Relaxed crystal structures

LaOF (R-3m), relaxed in r2SCAN:
{"group": "R-3m", "cell": {"a": 4.048, "c": 20.223}, "sites": [["La", "6c", 0, 0, 0.2419], ["O", "6c", 0, 0, 0.1227], ["F", "6c", 0, 0, 0.3706]]}

C (R-3m), relaxed in r2SCAN:
{"group": "R-3m", "cell": {"a": 2.508, "c": 18.674}, "sites": [["C", "6c", 0, 0, 0.0412], ["C", "6c", 0, 0, 0.1806], ["C", "6c", 0, 0, 0.2644]]}

Si (R-3m), relaxed in r2SCAN:
{"group": "R-3m", "cell": {"a": 3.837, "c": 28.451}, "sites": [["Si", "6c", 0, 0, 0.0414], ["Si", "6c", 0, 0, 0.1807], ["Si", "6c", 0, 0, 0.2641]]}

GeSi2 (R-3m), relaxed in r2SCAN:
{"group": "R-3m", "cell": {"a": 3.885, "c": 28.763}, "sites": [["Si", "6c", 0, 0, 0.0407], ["Si", "6c", 0, 0, 0.18], ["Ge", "6c", 0, 0, 0.2641]]}

Si (P63/mmc), relaxed in r2SCAN:
{"group": "P6_3/mmc", "cell": {"a": 3.841, "c": 12.622}, "sites": [["Si", "4e", 0, 0, 0.0932], ["Si", "4f", "1/3", "2/3", 0.1559]]}
